Relaxed structures from a DFT study of the asymmetric 107° grain boundary (3 1 -7)/(-1 -5 7) in C54 TiSi2

They can include metastable forms and reference structures, such as a clean host or a free molecule. Learned potentials proposed many of the starting structures, and made any amorphous part.

A form of the boundary (136 Si and 68 Ti atoms), relaxed in r2SCAN:
204
Lattice="7.6103 0 -0.002 2.3854 11.4693 -0.0031 -2.0343 0.6893 33.0307" pbc="T T T"
Ti 7.642 3.713 0.095
Si 8.451 10.06 0.253
Si 6.133 6.042 0.436
Si 4.609 0.823 0.5
Ti 3.083 3.134 0.817
Si 4.689 8.278 0.783
Ti 3.165 10.576 1.083
Si 1.58 5.451 1.151
Si 6.902 1.418 1.429
Si 7.74 7.676 1.508
Si 5.416 3.657 1.662
Ti 6.232 10.006 1.829
Si 2.326 0.854 2.047
Ti 3.909 5.974 2.052
Si 0.873 3.082 2.411
Si 2.406 8.307 2.398
Ti 6.949 5.382 2.74
Si 8.573 10.545 2.74
Ti 4.671 1.347 2.983
Si 5.46 7.711 3.097
Si 3.153 3.684 3.302
Si 4.019 9.966 3.418
Si 1.663 5.907 3.614
Ti 0.078 0.838 3.834
Si 6.163 3.165 3.983
Ti 7.795 8.211 4.012
Si 6.315 10.498 4.342
Si 2.556 1.201 4.41
Si 4.739 5.302 4.381
Ti 3.201 7.61 4.742
Ti 0.945 3.619 4.876
Si 1.833 9.874 4.999
Si 6.965 5.895 5.222
Si 5.303 0.765 5.417
Ti 4.015 3.008 5.616
Si 5.543 8.204 5.561
Si 2.438 5.269 5.938
Ti 4.161 10.558 5.934
Si 6.668 2.723 6.277
Si 1.533 1.704 6.412
Si 8.575 7.502 6.371
Ti 7.171 9.847 6.739
Ti 4.635 5.982 6.86
Si 9.469 11.375 6.853
Si 3.295 8.329 7.172
Si 3.643 0.748 7.365
Ti 7.713 5.097 7.511
Si 6.474 7.499 7.724
Ti 2.648 3.509 7.962
Si 5.46 3.94 8.034
Si 2.331 6.144 8.242
Si 4.819 9.875 8.315
Si 1.341 8.984 8.638
Ti 1.158 0.732 8.728
Ti 8.089 11.366 9.047
Si 0.459 3.195 9.148
Si 4.615 2.15 9.201
Si 4.211 5.34 9.612
Si 7.338 6.37 9.654
Ti 3.562 7.844 9.752
Ti 6.619 8.846 9.837
Si 5.717 11.312 10.092
Si 2.705 10.373 10.227
Si 2.59 2.522 10.39
Si 7.13 1.54 10.567
Ti 1.807 5.115 10.556
Ti 6.406 4.239 10.803
Si 1.196 7.78 10.905
Si 5.595 6.868 11.163
Si 8.075 10.426 11.394
Ti 4.82 1.528 11.642
Si 4.953 9.509 11.598
Si 4.057 4.113 11.835
Ti 1.766 0.646 11.885
Si 0.987 3.261 12.154
Si 3.352 6.828 12.214
Si 7.925 5.928 12.495
Ti 2.627 9.42 12.589
Ti 7.175 8.512 12.811
Si -0.533 0.564 12.907
Si 6.389 11.127 13.136
Si 6.34 3.241 13.189
Si 3.287 2.336 13.488
Ti 5.57 5.823 13.491
Ti 2.524 4.936 13.732
Si 4.827 8.418 13.835
Si 1.764 7.532 14.053
Si 4.114 11.098 14.208
Si 8.661 10.201 14.439
Ti 0.953 2.243 14.487
Ti 5.508 1.351 14.717
Si 0.188 4.839 14.759
Si 4.74 3.953 15.004
Si 7.096 7.506 15.143
Si 4.034 6.6 15.373
Ti 6.328 10.104 15.453
Si 3.183 1.251 15.741
Ti 3.265 9.21 15.682
Si 0.117 0.362 15.985
Si 2.469 3.93 16.087
Si 7.017 3.033 16.334
Ti 1.702 6.523 16.397
Ti 6.251 5.628 16.633
Si 0.935 9.119 16.696
Si 5.484 8.221 16.943
Si 7.835 11.789 17.045
Ti 4.688 2.941 17.349
Si 4.77 10.9 17.29
Ti 1.625 2.047 17.577
Si 3.919 5.551 17.657
Si 0.857 4.646 17.887
Si 3.213 8.198 18.027
Si 7.765 7.312 18.271
Ti 2.445 10.8 18.314
Ti 7 9.909 18.543
Si -0.708 1.951 18.592
Si 3.838 1.053 18.822
Si 6.189 4.619 18.977
Si 3.126 3.734 19.196
Ti 5.429 7.215 19.298
Ti 2.382 6.329 19.539
Si 4.665 9.815 19.542
Si 1.613 8.91 19.841
Si 1.564 1.025 19.895
Si 8.485 11.587 20.124
Ti 0.778 3.639 20.219
Ti 5.326 2.732 20.441
Si 0.028 6.223 20.535
Si 4.601 5.324 20.817
Si 6.966 8.89 20.876
Ti 6.186 11.505 21.146
Si 3.896 8.038 21.196
Si 3 2.643 21.433
Ti 3.133 10.623 21.388
Si -0.122 1.725 21.637
Si 2.358 5.284 21.867
Si 6.757 4.371 22.125
Ti 1.546 7.913 22.227
Ti 6.146 7.036 22.474
Si 0.823 10.612 22.464
Si 5.363 9.629 22.64
Si 5.248 1.778 22.803
Si 2.236 0.839 22.938
Ti 1.334 3.305 23.194
Ti 4.391 4.308 23.279
Si 0.615 5.781 23.376
Si 3.742 6.812 23.418
Si 3.338 10.001 23.829
Si 7.494 8.956 23.883
Ti -0.136 0.785 23.983
Ti 6.795 11.42 24.302
Si 6.612 3.168 24.392
Si 3.134 2.277 24.715
Si 5.622 6.008 24.788
Si 2.493 8.212 24.996
Ti 5.305 8.643 25.068
Si 1.479 4.652 25.306
Ti 0.24 7.054 25.519
Si 4.31 11.403 25.665
Si 4.658 3.823 25.858
Si -1.516 0.777 26.178
Ti 3.318 6.169 26.171
Ti 0.782 2.305 26.292
Si 6.42 10.448 26.618
Si -0.622 4.649 26.659
Si 1.285 9.428 26.753
Ti 3.792 1.594 27.096
Si 5.514 6.882 27.092
Ti 3.937 9.144 27.414
Si 2.41 3.948 27.469
Si 2.65 11.386 27.613
Si 0.988 6.256 27.808
Si 6.12 2.278 28.032
Ti 7.008 8.533 28.154
Ti 4.752 4.541 28.289
Si 3.214 6.849 28.65
Si 5.397 10.951 28.621
Si 1.638 1.653 28.689
Ti 0.158 3.94 29.019
Si 1.79 8.986 29.048
Ti 7.875 11.313 29.196
Si 6.29 6.245 29.417
Si 3.934 2.185 29.612
Si 4.8 8.467 29.728
Si 2.493 4.44 29.933
Ti 3.282 10.804 30.048
Si -0.62 1.606 30.291
Ti 1.004 6.769 30.29
Si 5.547 3.844 30.632
Si 7.08 9.07 30.62
Ti 4.044 6.178 30.979
Si 5.627 11.298 30.983
Ti 1.721 2.145 31.201
Si 2.537 8.495 31.369
Si 0.213 4.476 31.523
Si 1.05 10.734 31.601
Ti 4.787 1.576 31.947
Si 6.373 6.701 31.879
Si 3.264 3.873 32.247
Ti 4.87 9.018 32.214
Si 3.344 11.329 32.53
Si 1.82 6.11 32.594
Si -0.498 2.091 32.778
Ti 0.311 8.438 32.935

A form of the boundary (136 Si and 68 Ti atoms), relaxed in r2SCAN:
204
Lattice="7.6103 0 0.007 2.3854 11.4693 0.003 -2.0137 0.7669 33.1321" pbc="T T T"
Ti 7.641 3.714 0.1
Si 8.453 10.065 0.251
Si 6.137 6.044 0.44
Si 4.613 0.818 0.494
Ti 3.083 3.132 0.813
Si 4.693 8.278 0.773
Ti 3.17 10.569 1.088
Si 1.577 5.453 1.155
Si 6.906 1.414 1.426
Si 7.746 7.675 1.508
Si 5.414 3.662 1.682
Ti 6.232 10.007 1.835
Ti 3.91 5.984 2.04
Si 2.311 0.855 2.051
Si 0.874 3.081 2.419
Si 2.417 8.303 2.4
Ti 6.963 5.381 2.737
Si 8.573 10.536 2.731
Ti 4.655 1.355 2.966
Si 5.464 7.724 3.094
Si 3.137 3.709 3.267
Si 4.025 9.958 3.431
Si 1.677 5.914 3.626
Ti 0.093 0.811 3.833
Si 6.227 3.067 3.982
Ti 7.81 8.225 4.014
Si 4.755 5.338 4.344
Si 2.538 1.172 4.418
Si 6.329 10.5 4.37
Ti 3.211 7.611 4.753
Ti 0.92 3.633 4.903
Si 1.854 9.872 5.007
Si 7.011 5.987 5.196
Si 5.421 0.717 5.266
Ti 3.962 3.013 5.509
Si 5.559 8.16 5.591
Si 2.488 5.248 5.952
Ti 4.173 10.504 5.977
Si 6.271 3.76 6.304
Si 1.461 1.675 6.392
Si 8.595 7.515 6.403
Ti 7.147 9.796 6.753
Ti 4.748 5.865 6.855
Si 9.431 11.374 6.86
Si 3.298 8.232 7.205
Si 5.128 1.979 7.411
Ti 7.826 5.205 7.521
Si 3.377 0.409 7.638
Si 6.481 7.504 7.766
Ti 2.669 3.473 7.982
Si 2.467 6.089 8.276
Si 4.631 9.79 8.463
Si 8.905 9.073 8.687
Ti 1.135 0.783 8.782
Ti 8.127 11.553 9.092
Si 0.407 3.284 9.156
Si 4.85 2.789 9.563
Si 4.342 5.242 9.558
Si 7.326 6.381 9.698
Ti 3.546 7.843 9.836
Ti 6.603 8.881 9.87
Si 5.776 11.407 10.107
Si 2.73 10.401 10.243
Si 2.592 2.521 10.397
Ti 1.856 5.179 10.597
Si 7.198 1.627 10.672
Ti 6.455 4.31 10.948
Si 1.188 7.83 10.93
Si 5.605 6.914 11.219
Si 8.083 10.484 11.406
Si 4.978 9.566 11.644
Ti 4.859 1.574 11.707
Ti 1.801 0.682 11.932
Si 4.079 4.194 11.91
Si 1.048 3.302 12.185
Si 3.369 6.868 12.266
Si 7.962 5.978 12.543
Ti 2.643 9.465 12.618
Ti 7.195 8.566 12.848
Si -0.5 0.597 12.966
Si 6.411 11.163 13.179
Si 6.387 3.276 13.272
Si 3.316 2.386 13.533
Ti 5.605 5.865 13.544
Ti 2.549 4.988 13.796
Si 4.848 8.464 13.878
Si 1.794 7.585 14.104
Si 4.14 11.141 14.261
Ti 0.988 2.285 14.539
Si 8.688 10.24 14.482
Ti 5.536 1.39 14.774
Si 0.221 4.886 14.818
Si 4.766 3.998 15.058
Si 7.124 7.551 15.188
Si 4.065 6.647 15.424
Ti 6.357 10.15 15.501
Ti 3.295 9.254 15.735
Si 3.209 1.296 15.79
Si 0.148 0.405 16.036
Si 2.495 3.97 16.141
Si 7.048 3.076 16.39
Ti 1.732 6.568 16.447
Ti 6.28 5.67 16.687
Si 0.964 9.162 16.744
Si 5.517 8.268 16.993
Si 7.864 11.833 17.098
Si 4.803 10.943 17.344
Ti 4.717 2.984 17.399
Ti 1.656 2.088 17.633
Si 3.947 5.591 17.71
Si 0.888 4.687 17.946
Si 3.247 8.241 18.076
Si 7.791 7.352 18.316
Ti 2.477 10.849 18.36
Ti 7.024 9.954 18.595
Si -0.676 1.998 18.652
Si 3.872 1.098 18.873
Si 6.218 4.653 19.03
Si 3.164 3.774 19.256
Ti 5.463 7.25 19.338
Ti 2.407 6.374 19.59
Si 4.697 9.852 19.601
Si 1.626 8.963 19.861
Si 1.601 1.075 19.955
Si 8.512 11.642 20.168
Ti 0.817 3.673 20.286
Ti 5.37 2.774 20.516
Si 0.05 6.26 20.591
Si 4.644 5.37 20.868
Si 6.964 8.937 20.949
Si 3.933 8.044 21.224
Ti 6.211 11.557 21.202
Ti 3.153 10.665 21.427
Si 3.034 2.673 21.49
Si -0.071 1.755 21.727
Si 2.408 5.325 21.915
Si 6.824 4.409 22.204
Ti 1.558 7.929 22.186
Ti 6.156 7.06 22.536
Si 0.815 10.612 22.462
Si 5.42 9.718 22.737
Si 5.282 1.837 22.89
Si 2.236 0.832 23.027
Ti 1.409 3.357 23.264
Ti 4.466 4.395 23.297
Si 0.686 5.857 23.436
Si 3.671 6.997 23.576
Si 3.163 9.45 23.571
Ti -0.114 0.686 24.042
Si 7.605 8.955 23.978
Si -0.893 3.165 24.447
Ti 6.877 11.455 24.352
Si 3.381 2.448 24.67
Si 5.545 6.149 24.858
Ti 5.343 8.766 25.152
Si 1.531 4.735 25.368
Si 4.636 11.83 25.496
Ti 0.186 7.033 25.613
Si 2.885 10.259 25.723
Si 4.714 4.007 25.928
Si -1.418 0.864 26.274
Ti 3.265 6.374 26.279
Ti 0.865 2.443 26.38
Si -0.583 4.723 26.731
Si 6.552 10.564 26.742
Si 1.741 8.478 26.83
Ti 3.84 1.734 27.157
Si 5.525 6.991 27.182
Si 2.454 4.078 27.543
Ti 4.05 9.225 27.625
Si 1.002 6.251 27.938
Si 2.591 11.522 27.868
Si 6.158 2.366 28.126
Ti 7.093 8.606 28.23
Ti 4.801 4.627 28.381
Si 5.474 11.067 28.716
Si 1.683 1.738 28.764
Si 3.257 6.901 28.79
Ti 0.202 4.013 29.12
Si 1.785 9.172 29.151
Ti 7.92 11.428 29.301
Si 6.336 6.324 29.508
Si 3.988 2.28 29.703
Si 4.876 8.529 29.867
Si 2.549 4.515 30.04
Ti 3.357 10.883 30.167
Si -0.561 1.702 30.403
Ti 1.05 6.857 30.397
Si 5.596 3.936 30.734
Si 7.138 9.158 30.715
Ti 4.102 6.254 31.094
Si 5.702 11.384 31.083
Ti 1.78 2.231 31.299
Si 2.598 8.576 31.452
Si 0.266 4.563 31.626
Si 1.106 10.824 31.708
Ti 4.843 1.669 32.046
Si 6.436 6.785 31.979
Ti 4.929 9.107 32.321
Si 3.319 3.961 32.36
Si 3.4 11.421 32.64
Si 1.876 6.195 32.693
Si -0.441 2.174 32.883
Ti 0.372 8.524 33.034

A form of the boundary (124 Si and 62 Ti atoms), relaxed in r2SCAN:
186
Lattice="7.6103 0 0.0002 2.3854 11.4693 -0.0078 1.1748 2.1676 30.0159" pbc="T T T"
Ti 5.039 9.446 0.108
Si 3.454 4.335 0.255
Si 1.136 0.315 0.441
Si 2 6.549 0.501
Si 7.292 2.539 0.776
Ti 8.077 8.864 0.815
Ti 5.778 4.838 1.096
Si 6.587 11.183 1.158
Si 4.281 7.151 1.426
Si 2.749 1.951 1.497
Si 2.817 9.405 1.637
Ti 1.215 4.273 1.819
Ti 6.537 0.245 2.064
Si 7.308 6.589 2.052
Si 5.02 2.562 2.387
Si 5.881 8.798 2.43
Si 3.551 4.784 2.753
Ti 4.356 11.122 2.772
Ti 2.023 7.108 2.962
Si 0.487 1.979 3.071
Si 8.144 9.452 3.291
Si 6.588 4.22 3.452
Si 6.68 11.681 3.65
Ti 5.027 6.533 3.84
Si 3.588 8.896 3.925
Ti 2.806 2.454 4.006
Si 1.244 4.706 4.312
Si 9.867 11.041 4.404
Si 7.447 6.969 4.454
Ti 5.911 1.878 4.688
Ti 6.032 9.315 4.934
Si 4.409 3.998 5.068
Si 4.474 11.675 5.235
Si 2.501 6.449 5.321
Si 0.734 2.427 5.515
Ti 9.063 8.725 5.551
Si 7.775 10.979 5.77
Ti 6.743 4.858 6.007
Si 4.107 8.111 6.102
Ti 2.168 4.365 6.743
Si 4.336 5.676 6.666
Si 6.845 7.54 6.658
Si 5.704 10.691 7.039
Si 5.441 2.554 7.102
Ti 9.688 11.98 7.149
Ti 2.618 1.673 7.236
Si 2.893 9.597 7.473
Si 7.683 3.138 7.676
Si 9.028 6.827 7.663
Ti 8.004 9.486 8.075
Si 5.949 6.019 8.295
Ti 5.107 8.609 8.419
Si 7.25 12.037 8.429
Si 3.959 3.393 8.747
Si 4.191 11.258 8.77
Ti 3.477 5.907 9.17
Si 1.409 2.512 9.377
Ti 8.064 5.025 9.374
Si 2.705 8.379 9.47
Si 7.325 7.594 9.666
Si 9.543 11.144 9.73
Ti 6.407 2.266 9.922
Si 6.558 10.257 10.055
Ti 3.395 1.389 10.376
Si 5.667 4.785 10.354
Si 2.652 4.084 10.724
Si 5.005 7.578 10.775
Si 1.911 6.652 11.033
Ti 4.197 10.159 11.058
Ti 8.766 9.272 11.295
Si 1.027 1.232 11.386
Si 7.996 11.886 11.575
Si 7.933 3.957 11.708
Si 4.918 3.037 11.943
Ti 7.19 6.557 12.009
Ti 4.152 5.673 12.239
Si 6.431 9.16 12.314
Si 3.377 8.273 12.56
Si 5.724 11.834 12.695
Si 2.655 10.919 12.931
Ti 2.561 2.96 12.98
Ti 7.115 2.079 13.22
Si 1.813 5.58 13.282
Si 6.342 4.676 13.502
Si 8.7 8.244 13.632
Si 5.651 7.356 13.879
Ti 7.939 10.847 13.929
Si 4.789 1.983 14.229
Ti 4.874 9.955 14.178
Si 1.725 1.088 14.471
Si 4.075 4.653 14.586
Si 8.627 3.762 14.822
Ti 3.314 7.258 14.896
Ti 7.857 6.359 15.122
Si 2.544 9.855 15.195
Si 7.096 8.964 15.431
Si 9.447 12.528 15.547
Ti 6.297 3.662 15.839
Si 6.383 11.633 15.788
Ti 3.233 2.77 16.088
Si 5.52 6.26 16.138
Si 2.471 5.372 16.386
Si 4.829 8.941 16.515
Si 9.358 8.037 16.735
Ti 4.056 11.538 16.798
Ti 8.61 10.656 17.037
Si 8.516 2.698 17.086
Si 5.447 1.783 17.322
Si 7.794 5.343 17.457
Si 4.74 4.457 17.704
Ti 7.02 7.944 17.778
Ti 3.981 7.059 18.008
Si 6.253 10.58 18.074
Si 3.238 9.659 18.31
Si 3.175 1.731 18.443
Si 10.144 12.384 18.632
Ti 2.405 4.344 18.722
Ti 6.974 3.458 18.959
Si 9.26 6.965 18.984
Si 6.166 6.038 19.242
Si 8.519 9.532 19.293
Ti 7.776 12.227 19.641
Si 5.504 8.831 19.663
Si 4.613 3.36 19.962
Ti 4.765 11.35 20.095
Si 1.628 2.472 20.287
Si 3.847 6.023 20.351
Si 8.467 5.238 20.547
Ti 3.108 8.591 20.643
Si 9.763 11.104 20.64
Ti 7.695 7.709 20.848
Si 6.98 2.359 21.247
Si 7.212 10.224 21.27
Si 3.922 1.58 21.589
Ti 6.064 5.007 21.598
Si 5.222 7.598 21.722
Ti 3.167 4.131 21.942
Si 3.488 10.478 22.342
Si 2.143 6.789 22.355
Si 8.279 4.019 22.545
Ti 8.553 11.943 22.781
Si 5.73 11.062 22.916
Ti 3.868 13.106 22.86
Si 5.467 2.926 22.978
Ti 9.003 9.251 23.275
Si 4.327 6.076 23.36
Si 6.836 7.941 23.351
Si 7.064 5.505 23.915
Ti 4.428 8.758 24.01
Si 3.396 2.638 24.248
Ti 2.108 4.891 24.466
Si 10.437 11.189 24.502
Si 8.67 7.168 24.697
Si 6.697 1.941 24.782
Si 6.762 9.618 24.949
Ti 5.139 4.302 25.083
Ti 5.261 11.738 25.329
Si 1.305 2.575 25.613
Si 3.724 6.647 25.564
Si 9.928 8.91 25.706
Ti 8.365 11.162 26.011
Si 7.584 4.72 26.092
Ti 6.144 7.083 26.177
Si 4.492 1.936 26.368
Si 4.583 9.396 26.565
Si 3.027 4.165 26.726
Si 3.074 11.637 26.946
Ti 9.149 6.508 27.056
Ti 6.815 2.494 27.246
Si 7.621 8.832 27.265
Si 5.29 4.819 27.588
Si 6.151 11.055 27.63
Si 3.863 7.027 27.965
Ti 4.635 13.372 27.953
Ti 9.956 9.344 28.199
Si 8.354 4.211 28.38
Si 8.422 11.666 28.52
Si 6.89 6.465 28.591
Si 4.584 2.433 28.86
Ti 5.393 8.779 28.921
Ti 3.094 4.752 29.202
Si 3.879 11.078 29.241
Si 9.171 7.068 29.517
Si 10.035 13.302 29.576
Si 7.717 9.281 29.762
Ti 6.133 4.171 29.909

A form of the boundary (136 Si and 68 Ti atoms), relaxed in r2SCAN:
204
Lattice="7.6103 0 0.007 2.3854 11.4693 0.0081 -1.885 0.83 33.0547" pbc="T T T"
Ti 7.64 3.712 0.098
Si 8.45 10.063 0.259
Si 6.136 6.045 0.445
Si 4.609 0.821 0.5
Ti 3.078 3.133 0.811
Si 4.694 8.281 0.774
Ti 3.17 10.572 1.084
Si 1.575 5.451 1.152
Si 6.907 1.409 1.431
Si 7.746 7.677 1.51
Si 5.405 3.662 1.676
Ti 6.233 10.01 1.84
Si 2.315 0.86 2.041
Ti 3.908 5.981 2.035
Si 0.872 3.081 2.415
Si 2.414 8.304 2.398
Ti 6.954 5.381 2.741
Si 8.569 10.543 2.748
Ti 4.665 1.344 2.986
Si 5.459 7.722 3.094
Si 3.129 3.701 3.273
Si 4.035 9.96 3.422
Si 1.668 5.925 3.618
Ti 0.093 0.812 3.84
Si 6.226 3.044 3.961
Ti 7.798 8.221 4.007
Si 4.726 5.339 4.333
Si 2.556 1.163 4.395
Si 6.364 10.524 4.385
Ti 3.207 7.611 4.749
Ti 0.898 3.655 4.884
Si 1.847 9.839 4.975
Si 6.997 5.993 5.208
Si 5.329 0.831 5.461
Ti 3.894 3.012 5.557
Si 5.56 8.186 5.586
Si 2.451 5.281 5.942
Ti 4.171 10.544 5.942
Si 6.16 3.785 6.212
Si 1.469 1.696 6.361
Si 8.593 7.534 6.407
Ti 4.725 5.877 6.834
Ti 7.151 9.852 6.783
Si 9.479 11.328 6.796
Si 3.33 8.287 7.192
Si 3.625 0.912 7.43
Ti 7.785 5.15 7.547
Si 6.858 2.28 7.811
Si 6.456 7.506 7.767
Ti 2.675 3.558 7.957
Si 2.458 6.142 8.267
Si 4.784 9.892 8.36
Si 1.358 9.098 8.646
Ti 1.187 0.838 8.722
Ti 8.186 11.577 9.051
Si 4.864 2.639 9.222
Si 0.646 3.363 9.379
Si 4.376 5.196 9.491
Si 7.379 6.412 9.685
Ti 3.622 7.888 9.776
Ti 6.664 8.926 9.833
Si 5.809 11.463 9.99
Si 2.791 10.444 10.197
Si 2.744 2.575 10.399
Ti 1.931 5.233 10.594
Si 7.248 1.615 10.676
Ti 6.491 4.321 10.897
Si 1.257 7.871 10.888
Si 5.661 6.955 11.195
Si 8.151 10.518 11.363
Ti 4.914 1.625 11.622
Si 5.039 9.625 11.596
Ti 1.871 0.724 11.896
Si 4.143 4.223 11.858
Si 1.125 3.348 12.176
Si 3.433 6.91 12.219
Si 8.01 6.018 12.511
Ti 2.708 9.504 12.581
Ti 7.259 8.605 12.809
Si -0.431 0.636 12.941
Si 6.478 11.213 13.129
Si 6.448 3.305 13.224
Si 3.394 2.419 13.499
Ti 5.662 5.899 13.508
Ti 2.616 5.025 13.754
Si 4.91 8.508 13.829
Si 1.857 7.624 14.064
Si 4.209 11.179 14.218
Si 8.749 10.276 14.442
Ti 1.056 2.321 14.508
Ti 5.603 1.431 14.739
Si 0.287 4.923 14.781
Si 4.834 4.032 15.021
Si 7.186 7.591 15.148
Si 4.13 6.689 15.386
Ti 6.422 10.191 15.459
Ti 3.359 9.293 15.692
Si 3.275 1.334 15.753
Si 0.211 0.443 15.998
Si 2.563 4.009 16.104
Si 7.111 3.114 16.351
Ti 1.796 6.606 16.408
Ti 6.345 5.711 16.648
Si 1.03 9.202 16.705
Si 5.578 8.307 16.952
Si 7.93 11.874 17.058
Si 4.866 10.982 17.303
Ti 4.782 3.023 17.364
Ti 1.72 2.125 17.597
Si 4.011 5.627 17.67
Si 0.956 4.725 17.908
Si 3.307 8.285 18.035
Si 7.855 7.393 18.275
Ti 2.538 10.886 18.317
Ti 7.086 9.995 18.548
Si -0.608 2.04 18.615
Si 3.932 1.137 18.838
Si 6.284 4.693 18.992
Si 3.231 3.809 19.228
Ti 5.525 7.292 19.302
Ti 2.479 6.418 19.548
Si 4.747 9.898 19.557
Si 1.693 9.011 19.832
Si 1.663 1.103 19.927
Si 8.572 11.681 20.115
Ti 0.882 3.711 20.247
Ti 5.433 2.812 20.475
Si 0.131 6.298 20.545
Si 4.708 5.406 20.837
Si 7.016 8.969 20.88
Si 3.998 8.093 21.198
Ti 6.27 11.593 21.16
Ti 3.227 10.691 21.434
Si 3.102 2.691 21.461
Si -0.009 1.798 21.693
Si 2.48 5.361 21.861
Si 6.884 4.445 22.168
Ti 1.65 7.996 22.159
Si 0.894 10.702 22.38
Ti 6.21 7.084 22.462
Si 5.398 9.741 22.657
Si 5.35 1.872 22.859
Si 2.333 0.853 23.066
Ti 1.477 3.39 23.223
Ti 4.52 4.428 23.28
Si 0.762 5.904 23.371
Si 3.765 7.12 23.565
Si 7.495 8.954 23.677
Si 3.277 9.678 23.834
Ti -0.044 0.739 24.005
Ti 6.954 11.478 24.334
Si -0.827 3.219 24.403
Si 3.358 2.424 24.696
Si 5.684 6.175 24.789
Ti 5.466 8.758 25.099
Si 1.284 10.037 25.245
Si 1.686 4.811 25.289
Ti 0.357 7.166 25.509
Si 4.517 11.405 25.626
Si 4.811 4.029 25.864
Ti 3.417 6.439 26.222
Si -1.338 0.988 26.26
Ti 0.991 2.464 26.273
Si -0.451 4.782 26.649
Si 6.672 10.621 26.695
Si 1.981 8.532 26.844
Ti 3.971 1.772 27.114
Si 5.69 7.035 27.114
Si 2.581 4.131 27.471
Ti 4.247 9.304 27.499
Si 2.812 11.486 27.595
Si 1.144 6.323 27.848
Si 6.294 2.478 28.081
Ti 7.243 8.662 28.172
Ti 4.934 4.706 28.307
Si 1.778 1.792 28.671
Si 3.415 6.977 28.723
Si 5.585 11.153 28.661
Ti 0.344 4.096 29.049
Si 1.915 9.273 29.095
Ti 8.048 11.504 29.216
Si 6.474 6.391 29.438
Si 4.107 2.356 29.634
Si 5.012 8.616 29.783
Si 2.682 4.594 29.962
Ti 3.476 10.973 30.07
Si -0.428 1.773 30.308
Ti 1.187 6.935 30.315
Si 7.27 9.236 30.641
Si 5.727 4.012 30.658
Ti 4.233 6.336 31.021
Si 5.826 11.456 31.015
Ti 1.909 2.307 31.217
Si 2.736 8.654 31.38
Si 0.395 4.639 31.546
Si 1.235 10.907 31.625
Si 6.566 6.866 31.904
Ti 4.972 1.745 31.972
Ti 5.063 9.183 32.245
Si 3.448 4.035 32.282
Si 2.005 6.271 32.611
Si 3.532 11.495 32.556
Si -0.309 2.253 32.797
Ti 0.502 8.605 32.958
